Relaxed surfaces of CoNb2O3 (P4/mmm)

Miller indices refer to the conventional cell with roughly a = 4.1 Å, c = 4.0 Å. A slab's termination, or an adsorbate's site, needn't be the most stable one. Unless it was free, the lattice is the bulk crystal's, which may come from another functional.

A (100) slab (4 Co, 8 Nb and 12 O atoms), relaxed in RPBE with the first 12 atoms held:
24
Lattice="4.0239 0 0 0 8.4793 0 0 0 21.1395" pbc="T T F"
O 0 0 9.51
Nb 2.012 0 9.51
Co 0 2.12 9.51
O 0 4.24 9.51
Nb 2.012 4.24 9.51
Co 0 6.359 9.51
O 2.012 0 11.63
O 0 2.12 11.63
Nb 2.012 2.12 11.63
O 2.012 4.24 11.63
O 0 6.359 11.63
Nb 2.012 6.359 11.63
O 0 2.12 7.409
O 0 6.359 7.409
O 2.012 0 7.461
O 2.012 4.24 7.461
Nb 2.012 2.12 7.55
Nb 2.012 6.359 7.55
Nb 2.012 0 13.651
Co 0 2.12 13.658
Nb 2.012 4.24 13.651
Co 0 6.359 13.658
O 0 0 14.15
O 0 4.24 14.15

A (100) slab (4 Co, 8 Nb and 12 O atoms), relaxed in RPBE with the first 12 atoms held:
24
Lattice="4.0239 0 0 0 8.4793 0 0 0 21.1395" pbc="T T F"
O 2.012 0 6.211
O 0 2.12 6.159
O 2.012 4.24 6.211
O 0 6.359 6.159
Nb 2.012 2.12 6.3
Nb 2.012 6.359 6.3
O 0 0 8.26
Nb 2.012 0 8.26
Co 0 2.12 8.26
O 0 4.24 8.26
Nb 2.012 4.24 8.26
Co 0 6.359 8.26
O 0 2.12 10.418
O 0 6.359 10.418
O 2.012 0 10.481
Nb 2.012 2.12 10.544
O 2.012 4.24 10.481
Nb 2.012 6.359 10.544
Nb 2.012 0 12.502
Co 0 2.12 12.467
Nb 2.012 4.24 12.502
Co 0 6.359 12.467
O 0 0 13.001
O 0 4.24 13.001

A (100) slab (4 Co, 8 Nb and 12 O atoms), relaxed in RPBE with the first 12 atoms held:
24
Lattice="4.0239 0 0 0 8.4793 0 0 0 21.1395" pbc="T T F"
O 0 0 5.739
O 0 4.24 5.739
Nb 2.012 0 6.239
Co 0 2.12 6.231
Nb 2.012 4.24 6.239
Co 0 6.359 6.231
O 2.012 0 8.26
O 0 2.12 8.26
Nb 2.012 2.12 8.26
O 2.012 4.24 8.26
O 0 6.359 8.26
Nb 2.012 6.359 8.26
O 0 0 10.323
O 0 4.24 10.323
Nb 2.012 0 10.513
Co 0 2.12 10.503
Nb 2.012 4.24 10.513
Co 0 6.359 10.503
Nb 2.012 2.12 12.444
Nb 2.012 6.359 12.444
O 2.012 0 12.53
O 2.012 4.24 12.53
O 0 2.12 12.602
O 0 6.359 12.602

A (100) slab with N added as an adsorbate (8 Co, 1 N, 16 Nb and 24 O atoms, net moment 0.5 μB), relaxed in RPBE with the first 24 atoms held:
49
Lattice="8.0479 0 0 0 8.4793 0 0 0 21.1395" pbc="T T F"
O 2.012 0 6.211
O 6.036 0 6.211
O 0 2.12 6.159
O 4.024 2.12 6.159
O 2.012 4.24 6.211
O 6.036 4.24 6.211
O 0 6.359 6.159
O 4.024 6.359 6.159
Nb 2.012 2.12 6.3
Nb 6.036 2.12 6.3
Nb 2.012 6.359 6.3
Nb 6.036 6.359 6.3
O 0 0 8.26
Nb 2.012 0 8.26
O 4.024 0 8.26
Nb 6.036 0 8.26
Co 0 2.12 8.26
Co 4.024 2.12 8.26
O 0 4.24 8.26
Nb 2.012 4.24 8.26
O 4.024 4.24 8.26
Nb 6.036 4.24 8.26
Co 0 6.359 8.26
Co 4.024 6.359 8.26
O 0.002 2.097 10.376
O 4.022 2.097 10.376
O 0 6.298 10.435
O 4.024 6.298 10.435
O 2.012 0.002 10.47
O 6.036 0.006 10.469
Nb 2.012 2.118 10.466
Nb 6.036 2.126 10.499
O 2.012 4.239 10.506
O 6.036 4.241 10.486
Nb 2.012 6.366 10.586
Nb 6.036 6.367 10.562
Co 0.001 6.705 12.418
Co 4.023 6.705 12.418
Nb 2.012 0.05 12.512
Nb 6.036 0.118 12.506
Co 0.06 2.137 12.495
Co 3.964 2.137 12.495
Nb 2.012 4.147 12.531
Nb 6.036 4.07 12.511
N 2.012 6.3 12.773
O 4.039 4.013 13.013
O 8.033 4.013 13.013
O 4.04 0.191 13.076
O 8.032 0.191 13.076

A (100) slab (8 Co, 16 Nb and 24 O atoms, net moment 0.1 μB), relaxed in RPBE with the first 24 atoms held:
48
Lattice="8.0479 0 0 0 8.4793 0 0 0 21.1395" pbc="T T F"
O 2.012 0 6.211
O 6.036 0 6.211
O 0 2.12 6.159
O 4.024 2.12 6.159
O 2.012 4.24 6.211
O 6.036 4.24 6.211
O 0 6.359 6.159
O 4.024 6.359 6.159
Nb 2.012 2.12 6.3
Nb 6.036 2.12 6.3
Nb 2.012 6.359 6.3
Nb 6.036 6.359 6.3
O 0 0 8.26
Nb 2.012 0 8.26
O 4.024 0 8.26
Nb 6.036 0 8.26
Co 0 2.12 8.26
Co 4.024 2.12 8.26
O 0 4.24 8.26
Nb 2.012 4.24 8.26
O 4.024 4.24 8.26
Nb 6.036 4.24 8.26
Co 0 6.359 8.26
Co 4.024 6.359 8.26
O 0 2.094 10.367
O 4.024 2.094 10.367
O 2.012 0.011 10.472
O 6.036 0.012 10.472
Nb 2.012 2.129 10.493
Nb 6.036 2.13 10.493
O 2.012 4.241 10.481
O 6.036 4.242 10.481
O 0 6.255 10.483
O 4.024 6.255 10.483
Nb 2.012 6.366 10.574
Nb 6.036 6.367 10.575
Co 0.001 6.817 12.342
Co 4.023 6.817 12.342
Nb 2.012 0.157 12.506
Nb 6.036 0.156 12.507
Co 0 2.165 12.47
Co 4.024 2.165 12.47
Nb 2.012 4.112 12.503
Nb 6.036 4.111 12.503
O 0 4.058 12.995
O 4.024 4.058 12.995
O 0 0.178 13.099
O 4.024 0.178 13.099
